Relaxed structures from a DFT study of these cases:
- Mg on Al's site in Ru2Al3 (I4/mmm)
- Mg on Ru's site in Ru2Al3 (I4/mmm)

They can include metastable forms and reference structures, such as a clean host or a free molecule. Learned potentials proposed many of the starting structures, and made any amorphous part.

A periodic cell (Al146MgRu98), relaxed in r2SCAN:
245
Lattice="0 0 -14.2891 -10.7692 -10.7692 7.1445 -10.7692 10.7692 7.1445" pbc="T T T"
Ru -1.562 -1.562 -12.746
Ru -1.562 1.562 -12.746
Al -3.084 -3.084 -11.514
Al -3.086 0 -11.515
Al 0 0 -11.522
Al -3.084 3.084 -11.514
Al -4.616 -4.616 -9.914
Al -4.617 -1.539 -9.913
Al -1.541 -1.541 -9.921
Al -4.617 1.539 -9.913
Al -1.541 1.541 -9.921
Al -4.616 4.616 -9.914
Ru -6.152 -6.152 -8.656
Ru -6.155 -3.076 -8.656
Ru -3.078 -3.078 -8.655
Ru -6.155 0 -8.656
Ru -3.078 0 -8.656
Ru 0 0 -8.662
Ru -6.155 3.076 -8.656
Ru -3.078 3.078 -8.655
Ru -6.152 6.152 -8.656
Al -7.688 -7.688 -7.145
Al -7.693 -4.614 -7.145
Al -4.615 -4.615 -7.145
Al -7.693 -1.538 -7.145
Al -4.616 -1.538 -7.145
Al -1.537 -1.537 -7.145
Al -7.693 1.538 -7.145
Al -4.616 1.538 -7.145
Al -1.537 1.537 -7.145
Al -7.693 4.614 -7.145
Al -4.615 4.615 -7.145
Al -7.688 7.688 -7.145
Ru -9.207 -9.207 -5.602
Ru -6.152 -6.152 -5.633
Ru -12.308 -6.148 -5.633
Ru -9.23 -6.148 -5.633
Ru -12.307 -3.074 -5.633
Ru -9.231 -3.074 -5.633
Ru -6.155 -3.076 -5.633
Ru -3.078 -3.078 -5.634
Ru -12.307 0 -5.633
Ru -9.231 0 -5.633
Ru -6.155 0 -5.633
Ru -3.078 0 -5.633
Ru 0 0 -5.627
Ru -12.307 3.074 -5.633
Ru -9.231 3.074 -5.633
Ru -6.155 3.076 -5.633
Ru -3.078 3.078 -5.634
Ru -12.308 6.148 -5.633
Ru -9.23 6.148 -5.633
Ru -6.152 6.152 -5.633
Ru -9.207 9.207 -5.602
Al -10.769 -7.683 -4.37
Al -7.685 -7.685 -4.369
Al -13.846 -4.615 -4.374
Al -10.769 -4.614 -4.374
Al -7.693 -4.615 -4.374
Al -4.616 -4.616 -4.376
Al -13.846 -1.538 -4.374
Al -10.769 -1.538 -4.374
Al -7.693 -1.538 -4.374
Al -4.617 -1.539 -4.376
Al -1.541 -1.541 -4.368
Al -13.846 1.538 -4.374
Al -10.769 1.538 -4.374
Al -7.693 1.538 -4.374
Al -4.617 1.539 -4.376
Al -1.541 1.541 -4.368
Al -13.846 4.615 -4.374
Al -10.769 4.614 -4.374
Al -7.693 4.615 -4.374
Al -4.616 4.616 -4.376
Al -10.769 7.683 -4.37
Al -7.685 7.685 -4.369
Al -9.228 -9.228 -2.776
Al -12.308 -6.152 -2.769
Al -9.23 -6.152 -2.769
Al -6.153 -6.153 -2.769
Al -15.384 -3.077 -2.77
Al -12.307 -3.076 -2.771
Al -9.231 -3.076 -2.771
Al -6.155 -3.077 -2.77
Al -3.084 -3.084 -2.775
Al -15.383 0 -2.77
Al -12.307 0 -2.771
Al -9.231 0 -2.771
Al -6.155 0 -2.77
Al -3.086 0 -2.774
Al 0 0 -2.768
Al -15.384 3.077 -2.77
Al -12.307 3.076 -2.771
Al -9.231 3.076 -2.771
Al -6.155 3.077 -2.77
Al -3.084 3.084 -2.775
Al -12.308 6.152 -2.769
Al -9.23 6.152 -2.769
Al -6.153 6.153 -2.769
Al -9.228 9.228 -2.776
Ru -10.769 -7.691 -1.511
Ru -7.691 -7.691 -1.51
Ru -13.845 -4.615 -1.511
Ru -10.769 -4.614 -1.511
Ru -7.693 -4.615 -1.511
Ru -4.617 -4.617 -1.511
Ru -1.562 -1.562 -1.543
Ru -16.917 -1.539 -1.512
Ru -13.844 -1.538 -1.512
Ru -10.769 -1.538 -1.512
Ru -7.695 -1.538 -1.512
Ru -4.621 -1.539 -1.512
Ru -16.917 1.539 -1.512
Ru -13.844 1.538 -1.512
Ru -10.769 1.538 -1.512
Ru -7.695 1.538 -1.512
Ru -4.621 1.539 -1.512
Ru -1.562 1.562 -1.543
Ru -13.845 4.615 -1.511
Ru -10.769 4.614 -1.511
Ru -7.693 4.615 -1.511
Ru -4.617 4.617 -1.511
Ru -10.769 7.691 -1.511
Ru -7.691 7.691 -1.51
Al -9.232 -9.232 0
Al -12.307 -6.154 0
Al -9.231 -6.154 0
Al -6.154 -6.154 0
Al -15.383 -3.076 0
Al -12.307 -3.076 0
Al -9.231 -3.076 0
Al -6.155 -3.076 0
Al -3.081 -3.081 0
Al -18.475 0 0
Al -15.384 0 0
Al -12.307 0 0
Al -9.231 0 0
Al -6.155 0 0
Al -3.063 0 0
Mg 0 0 0
Al -15.383 3.076 0
Al -12.307 3.076 0
Al -9.231 3.076 0
Al -6.155 3.076 0
Al -3.081 3.081 0
Al -12.307 6.154 0
Al -9.231 6.154 0
Al -6.154 6.154 0
Al -9.232 9.232 0
Ru -10.769 -7.691 1.511
Ru -7.691 -7.691 1.51
Ru -13.845 -4.615 1.511
Ru -10.769 -4.614 1.511
Ru -7.693 -4.615 1.511
Ru -4.617 -4.617 1.511
Ru -16.917 -1.539 1.512
Ru -13.844 -1.538 1.512
Ru -10.769 -1.538 1.512
Ru -7.695 -1.538 1.512
Ru -4.621 -1.539 1.512
Ru -16.917 1.539 1.512
Ru -13.844 1.538 1.512
Ru -10.769 1.538 1.512
Ru -7.695 1.538 1.512
Ru -4.621 1.539 1.512
Ru -13.845 4.615 1.511
Ru -10.769 4.614 1.511
Ru -7.693 4.615 1.511
Ru -4.617 4.617 1.511
Ru -10.769 7.691 1.511
Ru -7.691 7.691 1.51
Al -9.228 -9.228 2.776
Al -12.308 -6.152 2.769
Al -9.23 -6.152 2.769
Al -6.153 -6.153 2.769
Al -15.384 -3.077 2.77
Al -12.307 -3.076 2.771
Al -9.231 -3.076 2.771
Al -6.155 -3.077 2.77
Al -18.453 0 2.774
Al -15.383 0 2.77
Al -12.307 0 2.771
Al -9.231 0 2.771
Al -6.155 0 2.77
Al -15.384 3.077 2.77
Al -12.307 3.076 2.771
Al -9.231 3.076 2.771
Al -6.155 3.077 2.77
Al -12.308 6.152 2.769
Al -9.23 6.152 2.769
Al -6.153 6.153 2.769
Al -9.228 9.228 2.776
Al -10.769 -7.683 4.37
Al -7.685 -7.685 4.369
Al -13.846 -4.615 4.374
Al -10.769 -4.614 4.374
Al -7.693 -4.615 4.374
Al -16.921 -1.539 4.376
Al -13.846 -1.538 4.374
Al -10.769 -1.538 4.374
Al -7.693 -1.538 4.374
Al -16.921 1.539 4.376
Al -13.846 1.538 4.374
Al -10.769 1.538 4.374
Al -7.693 1.538 4.374
Al -13.846 4.615 4.374
Al -10.769 4.614 4.374
Al -7.693 4.615 4.374
Al -10.769 7.683 4.37
Al -7.685 7.685 4.369
Ru -9.207 -9.207 5.602
Ru -12.308 -6.148 5.633
Ru -9.23 -6.148 5.633
Ru -15.384 -3.076 5.633
Ru -12.307 -3.074 5.633
Ru -9.231 -3.074 5.633
Ru -18.46 0 5.633
Ru -15.383 0 5.633
Ru -12.307 0 5.633
Ru -9.231 0 5.633
Ru -15.384 3.076 5.633
Ru -12.307 3.074 5.633
Ru -9.231 3.074 5.633
Ru -12.308 6.148 5.633
Ru -9.23 6.148 5.633
Ru -9.207 9.207 5.602
Al -10.769 -7.706 7.145
Al -13.845 -4.614 7.145
Al -10.769 -4.615 7.145
Al -16.923 -1.538 7.145
Al -13.845 -1.538 7.145
Al -10.769 -1.538 7.145
Al -16.923 1.538 7.145
Al -13.845 1.538 7.145
Al -10.769 1.538 7.145
Al -13.845 4.614 7.145
Al -10.769 4.615 7.145
Al -10.769 7.706 7.145
Ru -15.384 -3.076 8.656
Ru -18.46 0 8.656
Ru -15.383 0 8.656
Ru -15.384 3.076 8.656
Al -16.921 -1.539 9.913
Al -16.921 1.539 9.913
Al -18.453 0 11.515

A periodic cell (Al146MgRu98), relaxed in r2SCAN:
245
Lattice="0 0 -14.2891 -10.7692 -10.7692 7.1445 -10.7692 10.7692 7.1445" pbc="T T T"
Ru -1.54 -1.537 -12.756
Al -3.083 -3.077 -11.51
Al -3.081 0.004 -11.515
Al -3.079 3.08 -11.518
Al -4.619 -4.618 -9.916
Al -4.619 -1.536 -9.916
Al -1.542 -1.535 -9.924
Al -4.618 1.541 -9.916
Al -1.541 1.542 -9.916
Al -4.616 4.617 -9.915
Ru -6.155 -6.155 -8.656
Ru -6.155 -3.077 -8.656
Ru -3.08 -3.077 -8.663
Ru -6.155 0.001 -8.656
Ru -3.08 0.003 -8.659
Ru -6.153 3.076 -8.656
Ru -3.078 3.078 -8.656
Al -1.545 -1.531 -7.16
Al -10.769 -10.762 -7.13
Al -7.692 -7.691 -7.144
Al -7.692 -4.615 -7.144
Al -4.615 -4.615 -7.146
Al -7.692 -1.539 -7.144
Al -4.615 -1.539 -7.146
Al -7.692 1.538 -7.144
Al -4.616 1.539 -7.145
Al -1.538 1.538 -7.146
Al -10.769 4.609 -7.13
Al -7.689 4.612 -7.139
Al -4.614 4.616 -7.144
Al -10.769 7.692 -7.14
Ru -12.309 -9.227 -5.63
Ru -9.229 -9.227 -5.63
Ru -12.308 -6.153 -5.632
Ru -9.23 -6.153 -5.632
Ru -6.152 -6.152 -5.631
Ru -12.308 -3.077 -5.632
Ru -9.231 -3.077 -5.632
Ru -6.152 -3.077 -5.631
Ru -3.075 -3.077 -5.644
Ru -12.308 -0.001 -5.632
Ru -9.23 -0.001 -5.632
Ru -6.152 -0.002 -5.631
Ru -3.079 0.002 -5.637
Ru 0 -0.002 -5.644
Ru -12.309 3.073 -5.63
Ru -9.229 3.073 -5.63
Ru -6.152 3.075 -5.632
Ru -3.075 3.075 -5.631
Ru -12.309 6.153 -5.611
Ru -9.229 6.153 -5.611
Al -10.769 -10.763 -4.365
Al -10.769 -7.69 -4.373
Al -7.69 -7.689 -4.374
Al -13.846 -4.615 -4.374
Al -10.769 -4.615 -4.374
Al -7.692 -4.615 -4.374
Al -4.609 -4.61 -4.37
Al -13.846 -1.539 -4.374
Al -10.769 -1.539 -4.374
Al -7.692 -1.539 -4.374
Al -4.609 -1.544 -4.37
Al -1.545 -1.532 -4.4
Al -13.849 1.535 -4.374
Al -10.769 1.536 -4.373
Al -7.69 1.535 -4.374
Al -4.614 1.537 -4.372
Al -1.533 1.532 -4.37
Al -13.85 4.611 -4.37
Al -10.769 4.609 -4.365
Al -7.688 4.611 -4.37
Al -4.612 4.613 -4.374
Al -10.769 7.692 -4.36
Al -9.229 -9.227 -2.771
Al -12.308 -6.153 -2.77
Al -9.231 -6.153 -2.77
Al -6.153 -6.152 -2.771
Al -15.383 -3.077 -2.77
Al -12.307 -3.077 -2.77
Al -9.231 -3.077 -2.77
Al -6.155 -3.077 -2.77
Al -15.385 -0.002 -2.771
Al -12.308 -0.001 -2.77
Al -9.231 -0.001 -2.77
Al -6.153 -0.002 -2.771
Al -3.075 -0.002 -2.765
Al -15.387 3.074 -2.771
Al -12.31 3.073 -2.771
Al -9.229 3.073 -2.771
Al -6.151 3.074 -2.771
Al -3.075 3.076 -2.771
Al -12.311 6.15 -2.78
Al -9.227 6.15 -2.78
Al -6.15 6.152 -2.771
Ru -10.769 -10.766 -1.518
Ru -10.769 -7.691 -1.511
Ru -7.692 -7.691 -1.511
Ru -16.917 -4.614 -1.513
Ru -13.844 -4.615 -1.511
Ru -10.769 -4.615 -1.512
Ru -7.694 -4.615 -1.511
Ru -4.621 -4.614 -1.513
Ru -16.917 -1.539 -1.513
Ru -13.844 -1.539 -1.511
Ru -10.769 -1.538 -1.512
Ru -7.694 -1.539 -1.511
Ru -4.621 -1.539 -1.513
Ru -1.567 -1.51 -1.456
Ru -16.922 1.539 -1.511
Ru -13.847 1.537 -1.511
Ru -10.769 1.537 -1.511
Ru -7.692 1.537 -1.511
Ru -4.616 1.539 -1.511
Ru -13.849 4.613 -1.515
Ru -10.769 4.612 -1.518
Ru -7.689 4.613 -1.515
Ru -4.614 4.615 -1.511
Ru -10.769 7.692 -1.535
Al -9.231 -9.231 -0.001
Al -12.307 -6.154 0.001
Al -9.231 -6.154 0.001
Al -6.155 -6.154 0
Al -18.455 -3.077 0.015
Al -15.383 -3.077 0
Al -12.307 -3.077 0
Al -9.232 -3.077 0
Al -6.155 -3.077 0
Al -3.084 -3.077 0.015
Al -18.458 0.003 0.005
Al -15.384 0 0
Al -12.307 0 0.001
Al -9.231 0 0.001
Al -6.155 0 0
Al -3.08 0.003 0.005
Al -15.385 3.076 0
Al -12.308 3.077 -0.001
Al -9.231 3.077 -0.001
Al -6.153 3.076 0
Al -3.077 3.078 0
Al -12.315 6.147 -0.016
Al -9.224 6.147 -0.016
Al -6.154 6.154 -0.001
Ru -10.769 7.692 1.448
Ru -10.769 -7.694 1.513
Ru -7.694 -7.694 1.513
Ru -16.919 -4.617 1.515
Ru -13.845 -4.616 1.512
Ru -10.769 -4.615 1.512
Ru -7.694 -4.616 1.512
Ru -4.619 -4.617 1.515
Ru -19.999 -1.537 1.533
Ru -16.919 -1.537 1.515
Ru -13.845 -1.538 1.512
Ru -10.769 -1.538 1.512
Ru -7.694 -1.538 1.512
Ru -4.619 -1.537 1.515
Ru -16.921 1.54 1.512
Ru -13.844 1.54 1.513
Ru -10.769 1.54 1.513
Ru -7.694 1.54 1.513
Ru -4.617 1.54 1.512
Ru -13.848 4.613 1.508
Ru -10.769 4.617 1.5
Ru -7.69 4.613 1.508
Ru -4.617 4.617 1.513
Ru -7.694 7.692 1.5
Al -12.314 6.147 2.744
Al -9.224 6.147 2.744
Al -9.236 -9.237 2.775
Al -12.307 -6.154 2.771
Al -9.231 -6.154 2.771
Al -6.157 -6.156 2.771
Al -18.456 -3.077 2.779
Al -15.382 -3.077 2.771
Al -12.307 -3.077 2.771
Al -9.231 -3.077 2.771
Al -6.156 -3.077 2.771
Al -18.457 0.004 2.774
Al -15.381 0.002 2.771
Al -12.307 0 2.771
Al -9.231 0 2.771
Al -6.157 0.002 2.771
Al -15.383 3.079 2.773
Al -12.302 3.083 2.775
Al -9.236 3.083 2.775
Al -6.156 3.079 2.773
Al -6.16 6.159 2.775
Al -10.769 -7.691 4.375
Al -7.694 -7.693 4.374
Al -13.845 -4.615 4.374
Al -10.769 -4.615 4.374
Al -7.693 -4.615 4.374
Al -19.996 -1.535 4.365
Al -16.919 -1.536 4.373
Al -13.845 -1.538 4.374
Al -10.769 -1.539 4.374
Al -7.693 -1.538 4.374
Al -16.921 1.541 4.373
Al -13.844 1.539 4.374
Al -10.769 1.537 4.375
Al -7.694 1.539 4.374
Al -13.844 4.617 4.379
Al -10.769 4.642 4.397
Al -7.694 4.617 4.379
Al -13.82 7.692 4.397
Mg -10.769 7.692 4.353
Al -7.718 7.692 4.397
Al -10.769 10.743 4.397
Ru -12.307 -9.225 5.632
Ru -9.232 -9.225 5.632
Ru -12.307 -6.152 5.633
Ru -9.231 -6.152 5.633
Ru -18.459 -3.077 5.626
Ru -15.383 -3.077 5.633
Ru -12.308 -3.077 5.633
Ru -9.231 -3.077 5.633
Ru -18.459 0.003 5.63
Ru -15.383 0.001 5.633
Ru -12.307 -0.002 5.633
Ru -9.231 -0.002 5.633
Ru -15.385 3.076 5.633
Ru -12.307 3.071 5.632
Ru -9.232 3.071 5.632
Ru -12.337 6.125 5.689
Ru -9.202 6.125 5.689
Al -10.769 -7.691 7.144
Al -13.846 -4.615 7.145
Al -10.769 -4.614 7.145
Al -19.993 -1.531 7.129
Al -16.923 -1.539 7.143
Al -13.846 -1.539 7.145
Al -10.769 -1.539 7.145
Al -16.922 1.539 7.144
Al -13.846 1.538 7.145
Al -10.769 1.537 7.144
Al -13.849 4.612 7.15
Ru -15.386 -3.077 8.658
Ru -18.459 0.002 8.652
Ru -15.386 -0.002 8.658
Ru -15.387 3.075 8.657
Al -19.993 -1.532 9.889
Al -16.929 -1.544 9.919
Al -16.925 1.537 9.917
Al -18.463 -0.002 11.524
Ru -19.971 -1.51 12.833

A periodic cell (Al147MgRu97), relaxed in r2SCAN:
245
Lattice="0 0 -14.2891 -10.7692 -10.7692 7.1445 -10.7692 10.7692 7.1445" pbc="T T T"
Ru -1.54 -1.537 -12.761
Al -3.084 -3.077 -11.512
Al -3.086 0.009 -11.51
Al -4.628 -4.613 -9.926
Al -4.628 -1.541 -9.926
Al -1.537 -1.54 -9.924
Al -4.631 1.554 -9.929
Al -4.619 4.618 -9.915
Ru -6.156 -6.157 -8.661
Ru -6.154 -3.077 -8.651
Ru -3.078 -3.077 -8.655
Ru -6.156 0.003 -8.661
Ru -3.096 0.019 -8.688
Ru 0 0.001 -8.655
Ru -3.08 3.079 -8.661
Ru -6.15 3.073 -8.646
Al -4.619 -1.529 -7.153
Al -1.654 -1.423 -7.216
Al -1.548 1.542 -7.153
Al -10.769 -10.764 -7.128
Al -10.769 -7.687 -7.142
Al -7.693 -7.687 -7.143
Al -7.693 -4.619 -7.147
Al -7.693 -1.535 -7.147
Al -10.769 1.533 -7.142
Al -7.693 1.533 -7.143
Al -4.616 1.539 -7.148
Al -10.769 4.61 -7.128
Al -7.688 4.611 -7.13
Al -10.769 7.692 -7.115
Ru -12.309 -9.227 -5.628
Ru -9.23 -9.227 -5.628
Ru -12.309 -6.15 -5.633
Ru -9.23 -6.15 -5.633
Ru -6.148 -6.148 -5.633
Ru -12.31 -3.077 -5.632
Ru -9.228 -3.077 -5.632
Ru -6.144 -3.077 -5.639
Ru -12.309 -0.004 -5.633
Ru -9.23 -0.004 -5.633
Ru -6.148 -0.006 -5.633
Ru -3.081 0.004 -5.636
Ru -12.309 3.073 -5.628
Ru -9.23 3.073 -5.628
Ru -6.15 3.073 -5.634
Ru -3.071 3.072 -5.633
Ru -12.309 6.152 -5.617
Ru -9.229 6.152 -5.617
Al -10.769 -10.762 -4.367
Al -13.849 -7.685 -4.376
Al -10.769 -7.684 -4.377
Al -7.689 -7.685 -4.376
Al -13.849 -4.613 -4.374
Al -10.769 -4.613 -4.374
Al -7.689 -4.613 -4.374
Al -4.606 -4.607 -4.373
Al -13.849 -1.541 -4.374
Al -10.769 -1.541 -4.374
Al -7.689 -1.541 -4.374
Al -4.606 -1.547 -4.373
Al -13.849 1.531 -4.376
Al -10.769 1.53 -4.377
Al -7.689 1.531 -4.376
Al -4.618 1.541 -4.379
Al -1.53 1.529 -4.373
Al -13.855 4.607 -4.366
Al -10.769 4.608 -4.367
Al -7.684 4.607 -4.366
Al -10.769 7.692 -4.389
Al -1.598 -1.478 -4.302
Al -12.305 -9.218 -2.782
Al -9.233 -9.218 -2.782
Al -12.308 -6.152 -2.771
Al -9.23 -6.152 -2.771
Al -6.15 -6.151 -2.771
Al -15.387 -3.077 -2.77
Al -12.307 -3.077 -2.771
Al -9.231 -3.077 -2.771
Al -6.152 -3.077 -2.77
Al -15.389 -0.003 -2.771
Al -12.308 -0.002 -2.771
Al -9.23 -0.002 -2.771
Al -6.15 -0.003 -2.771
Al -15.4 3.062 -2.784
Al -12.305 3.064 -2.782
Al -9.233 3.064 -2.782
Al -6.138 3.062 -2.784
Al -3.074 3.073 -2.771
Al -12.307 6.155 -2.779
Al -9.232 6.155 -2.779
Al -9.232 9.23 -2.779
Al -3.076 -3.077 -2.748
Al -3.102 0.025 -2.742
Al 0 -0.001 -2.748
Ru -10.769 -7.692 -1.507
Ru -7.689 -7.69 -1.516
Ru -16.922 -4.614 -1.505
Ru -13.848 -4.614 -1.514
Ru -10.769 -4.615 -1.511
Ru -7.691 -4.614 -1.514
Ru -4.617 -4.614 -1.505
Ru -16.922 -1.54 -1.505
Ru -13.848 -1.54 -1.514
Ru -10.769 -1.538 -1.511
Ru -7.691 -1.54 -1.514
Ru -4.617 -1.54 -1.505
Ru -1.547 -1.53 -1.492
Ru -16.92 1.542 -1.502
Ru -13.849 1.536 -1.516
Ru -10.769 1.538 -1.507
Ru -7.689 1.536 -1.516
Ru -4.619 1.542 -1.502
Ru -13.865 4.596 -1.544
Ru -10.769 4.614 -1.51
Ru -7.673 4.596 -1.544
Ru -4.613 4.612 -1.516
Ru -7.691 7.692 -1.51
Ru -10.769 7.692 -1.43
Al -12.423 6.039 -0.071
Al -9.116 6.039 -0.071
Al -15.379 -6.153 0.002
Al -12.311 -6.153 -0.003
Al -9.227 -6.153 -0.003
Al -6.159 -6.153 0.002
Al -18.456 -3.077 0.016
Al -15.379 -3.077 0.002
Al -12.307 -3.077 -0.001
Al -9.231 -3.077 -0.001
Al -6.159 -3.077 0.002
Al -3.083 -3.077 0.016
Al -18.458 0.004 0.015
Al -15.379 -0.001 0.002
Al -12.311 -0.001 -0.003
Al -9.227 -0.001 -0.003
Al -6.159 -0.001 0.002
Al -3.081 0.004 0.015
Al -15.385 3.076 -0.004
Al -12.317 3.073 -0.009
Al -9.221 3.073 -0.009
Al -6.153 3.076 -0.004
Al -15.388 6.145 -0.009
Al -6.15 6.145 -0.009
Mg -10.769 7.692 1.348
Ru -10.769 -7.702 1.506
Ru -7.699 -7.698 1.511
Ru -16.919 -4.616 1.517
Ru -13.842 -4.617 1.511
Ru -10.769 -4.618 1.512
Ru -7.696 -4.617 1.511
Ru -4.619 -4.616 1.517
Ru -19.998 -1.537 1.528
Ru -16.919 -1.538 1.517
Ru -13.842 -1.537 1.511
Ru -10.769 -1.536 1.512
Ru -7.696 -1.537 1.511
Ru -4.619 -1.538 1.517
Ru -16.919 1.543 1.51
Ru -13.84 1.544 1.511
Ru -10.769 1.548 1.506
Ru -7.699 1.544 1.511
Ru -4.62 1.543 1.51
Ru -13.85 4.612 1.509
Ru -7.688 4.612 1.509
Ru -4.621 4.622 1.511
Ru -10.769 4.681 1.509
Ru -13.78 7.692 1.509
Ru -7.758 7.692 1.509
Ru -10.769 10.704 1.509
Al -9.239 -9.24 2.771
Al -15.378 -6.157 2.769
Al -12.305 -6.157 2.771
Al -9.233 -6.157 2.771
Al -6.161 -6.157 2.769
Al -18.454 -3.077 2.777
Al -15.376 -3.077 2.767
Al -12.306 -3.077 2.771
Al -9.233 -3.077 2.771
Al -6.162 -3.077 2.767
Al -18.453 0.009 2.779
Al -15.378 0.003 2.769
Al -12.305 0.003 2.771
Al -9.233 0.003 2.771
Al -6.161 0.003 2.769
Al -15.387 3.074 2.765
Al -12.299 3.086 2.771
Al -9.239 3.086 2.771
Al -6.151 3.074 2.765
Al -12.368 6.094 2.843
Al -9.171 6.094 2.843
Al -6.163 6.162 2.771
Al -10.769 -7.694 4.375
Al -7.695 -7.696 4.374
Al -16.91 -4.613 4.363
Al -13.844 -4.616 4.373
Al -10.769 -4.615 4.374
Al -7.694 -4.616 4.373
Al -16.91 -1.541 4.363
Al -13.844 -1.538 4.373
Al -10.769 -1.539 4.374
Al -7.694 -1.538 4.373
Al -13.843 1.543 4.374
Al -10.769 1.541 4.375
Al -7.695 1.543 4.374
Al -16.908 1.554 4.36
Al -13.871 4.591 4.402
Al -10.769 4.616 4.397
Al -7.668 4.591 4.402
Al -7.693 7.692 4.397
Al -10.769 7.692 4.479
Ru -12.306 -9.229 5.64
Ru -9.232 -9.229 5.64
Ru -12.306 -6.155 5.631
Ru -9.232 -6.155 5.631
Ru -15.384 -3.077 5.638
Ru -12.308 -3.077 5.634
Ru -9.231 -3.077 5.634
Ru -18.442 0.019 5.601
Ru -15.382 0.003 5.628
Ru -12.306 0.002 5.631
Ru -9.232 0.002 5.631
Ru -15.388 3.073 5.643
Ru -12.306 3.076 5.64
Ru -9.232 3.076 5.64
Ru -12.316 6.146 5.653
Ru -9.222 6.146 5.653
Al -13.845 -7.687 7.146
Al -13.845 -4.619 7.142
Al -10.769 -4.615 7.143
Al -16.92 -1.529 7.136
Al -13.845 -1.535 7.142
Al -10.769 -1.539 7.143
Al -19.885 -1.423 7.073
Al -19.991 1.542 7.136
Al -16.922 1.539 7.141
Al -13.845 1.533 7.146
Al -13.85 4.611 7.159
Ru -15.394 -3.077 8.65
Ru -18.458 0.004 8.653
Ru -15.39 -0.006 8.656
Ru -15.389 3.073 8.655
Al -16.932 -1.547 9.916
Al -16.921 1.541 9.91
Al -19.94 -1.478 9.987
Al -18.437 0.025 11.547
Ru -19.992 -1.53 12.797
